Relaxed structures from a DFT study of interstitial O in GaAs (F-43m)

They can include metastable forms, forms that only their symmetry keeps from distorting, and reference structures, such as a clean host or a free molecule. Many lattices were held, and may come from another functional. Learned potentials proposed many of the starting structures, and made any amorphous part.

A supercell with the defect (32 As, 32 Ga and 1 O atoms), relaxed in r2SCAN:
65
Lattice="0 0 -11.3358 11.3362 0 0 0 -11.3362 0" pbc="T T T"
Ga 5.7 -11.309 -11.305
Ga 11.27 -11.32 -11.329
Ga 2.847 -8.468 -11.332
Ga 8.507 -8.479 -11.334
Ga 2.948 -2.802 -11.186
As 1.44 -9.948 -9.953
As 7.115 -9.899 -9.893
As 4.258 -7.065 -9.909
As 9.945 -7.085 -9.921
As 7.073 -4.258 -9.93
As 1.428 -4.238 -9.909
As 9.895 -1.433 -9.916
As 4.346 -1.384 -9.819
Ga 2.841 -11.329 -8.474
Ga 0.017 -8.549 -8.541
Ga 5.664 -8.496 -8.493
Ga 2.844 -5.654 -8.492
Ga 8.49 -5.68 -8.526
Ga 5.714 -2.849 -8.457
Ga 11.322 -2.844 -8.5
Ga 8.508 -0.002 -8.48
As 4.254 -9.914 -7.063
As 9.945 -9.933 -7.079
As 1.44 -7.154 -7.147
As 7.083 -7.084 -7.084
As 9.894 -4.27 -7.103
As 4.25 -4.233 -7.065
As 1.406 -1.425 -7.087
As 7.088 -1.413 -7.063
Ga 11.302 -5.793 -5.791
Ga 8.49 -8.528 -5.687
Ga 5.656 -5.669 -5.668
Ga 8.475 -2.845 -5.682
Ga 2.835 -8.505 -5.647
Ga 2.785 -2.847 -5.648
Ga 0.009 -0.021 -5.648
Ga 5.636 -0.03 -5.649
As 1.366 -4.411 -4.411
As 7.069 -9.929 -4.266
As 9.893 -7.107 -4.273
As 9.862 -1.415 -4.281
As 1.423 -9.926 -4.225
As 4.246 -7.07 -4.237
As 7.064 -4.248 -4.246
As 4.195 -1.416 -4.219
Ga 11.154 -3.085 -3.094
Ga 5.727 -8.443 -2.852
Ga 2.96 -11.178 -2.781
Ga 11.323 -8.497 -2.846
Ga 8.492 -5.668 -2.846
Ga 2.793 -5.645 -2.848
Ga 5.64 -2.824 -2.831
Ga 8.474 -0.001 -2.838
O 1.339 -2.322 -2.451
As 9.892 -9.908 -1.433
As 4.364 -9.807 -1.38
As 1.411 -7.086 -1.426
As 7.101 -7.052 -1.412
As 9.888 -4.272 -1.407
As 4.208 -4.222 -1.413
As 7.062 -1.41 -1.416
As 1.717 -1.175 -1.172
Ga 0.018 -5.658 -0.009
Ga 5.64 -5.646 -0.023
Ga 8.474 -2.829 -0.01

A supercell with the defect (32 As, 32 Ga and 1 O atoms), relaxed in HSE06:
65
Lattice="0 0 -11.3358 11.3362 0 0 0 -11.3362 0" pbc="T T T"
Ga 5.7 -11.312 -11.305
Ga 11.274 -11.321 -11.328
Ga 2.845 -8.468 -11.332
Ga 2.953 -2.804 -11.186
As 1.44 -9.946 -9.951
As 7.115 -9.9 -9.896
As 4.258 -7.066 -9.91
As 9.941 -7.084 -9.923
As 7.07 -4.258 -9.93
As 1.429 -4.238 -9.91
As 9.897 -1.434 -9.917
As 4.346 -1.383 -9.818
Ga 2.841 -11.328 -8.473
Ga 0.014 -8.546 -8.542
Ga 5.667 -8.497 -8.495
Ga 2.844 -5.655 -8.494
Ga 8.491 -5.678 -8.526
Ga 5.713 -2.849 -8.454
Ga 11.326 -2.842 -8.501
Ga 8.509 -0.003 -8.482
As 4.255 -9.912 -7.065
As 9.944 -9.931 -7.081
As 1.439 -7.152 -7.15
As 7.084 -7.084 -7.085
As 9.896 -4.268 -7.105
As 4.249 -4.233 -7.065
As 1.406 -1.422 -7.086
As 7.09 -1.412 -7.065
Ga 11.303 -5.791 -5.79
Ga 8.491 -8.528 -5.686
Ga 5.658 -5.67 -5.668
Ga 8.476 -2.846 -5.683
Ga 5.638 -0.029 -5.651
Ga 2.835 -8.503 -5.649
Ga 2.785 -2.847 -5.648
Ga 0.007 -0.019 -5.648
As 1.362 -4.406 -4.408
As 7.068 -9.928 -4.266
As 9.896 -7.108 -4.273
As 9.859 -1.413 -4.282
As 1.425 -9.926 -4.227
As 4.244 -7.068 -4.238
As 7.067 -4.25 -4.247
As 4.199 -1.416 -4.222
Ga 11.154 -3.076 -3.086
Ga 5.723 -8.445 -2.853
Ga 2.964 -11.181 -2.783
Ga 11.327 -8.499 -2.846
Ga 8.494 -5.672 -2.846
Ga 2.79 -5.643 -2.849
Ga 5.642 -2.828 -2.833
Ga 8.472 -0.001 -2.837
O 1.323 -2.323 -2.432
As 9.895 -9.91 -1.435
As 4.362 -9.808 -1.378
As 1.41 -7.085 -1.426
As 7.1 -7.055 -1.414
As 9.884 -4.274 -1.407
As 4.21 -4.225 -1.414
As 7.062 -1.411 -1.417
As 1.722 -1.174 -1.169
Ga 8.508 -8.482 0
Ga 0.017 -5.658 -0.008
Ga 5.642 -5.649 -0.024
Ga 8.472 -2.831 -0.009

A supercell with the defect (32 As, 32 Ga and 1 O atoms), relaxed in PBEsol:
65
Lattice="0 0 -11.3358 11.3362 0 0 0 -11.3362 0" pbc="T T T"
Ga 5.698 -11.312 -11.303
Ga 8.505 -8.476 -11.333
Ga 2.952 -2.804 -11.18
As 1.438 -9.955 -9.968
As 7.115 -9.899 -9.894
As 4.257 -7.068 -9.909
As 9.944 -7.084 -9.919
As 7.069 -4.263 -9.931
As 1.429 -4.238 -9.905
As 9.888 -1.436 -9.913
As 4.347 -1.381 -9.812
Ga 2.839 -11.323 -8.475
Ga 0.018 -8.554 -8.548
Ga 5.666 -8.497 -8.494
Ga 2.847 -5.655 -8.492
Ga 8.492 -5.677 -8.523
Ga 5.717 -2.851 -8.454
Ga 11.324 -2.841 -8.499
Ga 8.505 -0.001 -8.477
As 1.442 -7.157 -7.153
As 4.254 -9.911 -7.063
As 9.946 -9.931 -7.08
As 7.084 -7.084 -7.085
As 9.895 -4.265 -7.101
As 4.251 -4.231 -7.064
As 1.404 -1.418 -7.088
As 7.089 -1.413 -7.061
Ga 11.301 -5.798 -5.796
Ga 8.492 -8.527 -5.687
Ga 5.659 -5.67 -5.667
Ga 2.783 -2.844 -5.651
Ga 8.477 -2.844 -5.677
Ga 2.835 -8.502 -5.645
Ga 0.006 -0.018 -5.647
Ga 5.631 -0.034 -5.649
As 1.365 -4.409 -4.415
As 7.066 -9.93 -4.272
As 9.895 -7.107 -4.272
As 9.86 -1.409 -4.276
As 1.424 -9.925 -4.225
As 4.244 -7.066 -4.235
As 7.067 -4.25 -4.244
As 4.192 -1.419 -4.219
Ga 11.158 -3.077 -3.089
Ga 5.728 -8.443 -2.856
Ga 8.467 -11.333 -2.836
Ga 2.962 -11.178 -2.781
Ga 11.326 -8.497 -2.845
Ga 8.501 -5.666 -2.842
Ga 2.791 -5.638 -2.848
Ga 5.64 -2.828 -2.832
O 1.368 -2.347 -2.467
As 9.888 -9.903 -1.436
As 4.367 -9.805 -1.379
As 1.41 -7.083 -1.427
As 7.101 -7.05 -1.414
As 9.891 -4.268 -1.402
As 4.207 -4.221 -1.411
As 7.058 -1.411 -1.417
As 1.721 -1.178 -1.17
Ga 11.258 -11.33 -0.002
Ga 2.845 -8.468 0
Ga 0.019 -5.659 -0.004
Ga 5.637 -5.65 -0.025
Ga 8.467 -2.831 -0.007

A supercell with the defect (32 As, 32 Ga and 1 O atoms), relaxed in RPBE:
65
Lattice="0 0 -11.3358 11.3362 0 0 0 -11.3362 0" pbc="T T T"
Ga 5.698 -11.312 -11.301
Ga 2.843 -8.469 -11.333
Ga 8.504 -8.474 -11.332
Ga 2.952 -2.802 -11.172
As 1.435 -9.968 -9.978
As 7.118 -9.899 -9.893
As 4.254 -7.067 -9.906
As 9.946 -7.085 -9.918
As 7.068 -4.267 -9.935
As 1.429 -4.24 -9.903
As 9.886 -1.439 -9.909
As 4.352 -1.381 -9.805
Ga 0.022 -8.562 -8.557
Ga 2.837 -11.321 -8.475
Ga 8.509 -11.333 -8.474
Ga 5.666 -8.497 -8.496
Ga 2.848 -5.651 -8.487
Ga 8.49 -5.678 -8.526
Ga 5.725 -2.855 -8.451
Ga 11.324 -2.843 -8.497
As 1.444 -7.165 -7.159
As 4.253 -9.908 -7.063
As 9.952 -9.929 -7.078
As 7.083 -7.084 -7.085
As 9.889 -4.264 -7.101
As 4.253 -4.228 -7.059
As 1.405 -1.42 -7.088
As 7.093 -1.41 -7.059
Ga 11.289 -5.812 -5.81
Ga 8.49 -8.53 -5.689
Ga 5.658 -5.672 -5.666
Ga 8.477 -2.842 -5.67
Ga 5.625 -0.038 -5.652
Ga 2.834 -8.502 -5.642
Ga 2.78 -2.845 -5.646
Ga 0.009 -0.02 -5.645
As 1.358 -4.423 -4.429
As 7.062 -9.933 -4.277
As 9.889 -7.107 -4.27
As 9.862 -1.405 -4.27
As 1.424 -9.927 -4.224
As 4.241 -7.064 -4.232
As 7.065 -4.25 -4.24
As 4.187 -1.416 -4.216
Ga 11.162 -3.08 -3.093
Ga 5.735 -8.437 -2.861
Ga 8.462 -11.33 -2.835
Ga 2.967 -11.167 -2.776
Ga 11.326 -8.495 -2.849
Ga 8.505 -5.657 -2.838
Ga 2.786 -5.633 -2.848
Ga 5.637 -2.827 -2.832
O 1.398 -2.347 -2.482
As 9.884 -9.899 -1.44
As 4.376 -9.795 -1.375
As 1.41 -7.085 -1.428
As 7.104 -7.045 -1.413
As 9.899 -4.262 -1.395
As 4.202 -4.219 -1.411
As 7.057 -1.411 -1.416
As 1.721 -1.173 -1.166
Ga 0.022 -5.661 -0.003
Ga 5.63 -5.651 -0.029
Ga 8.466 -2.829 -0.006
Ga 11.242 -0.002 -0.011
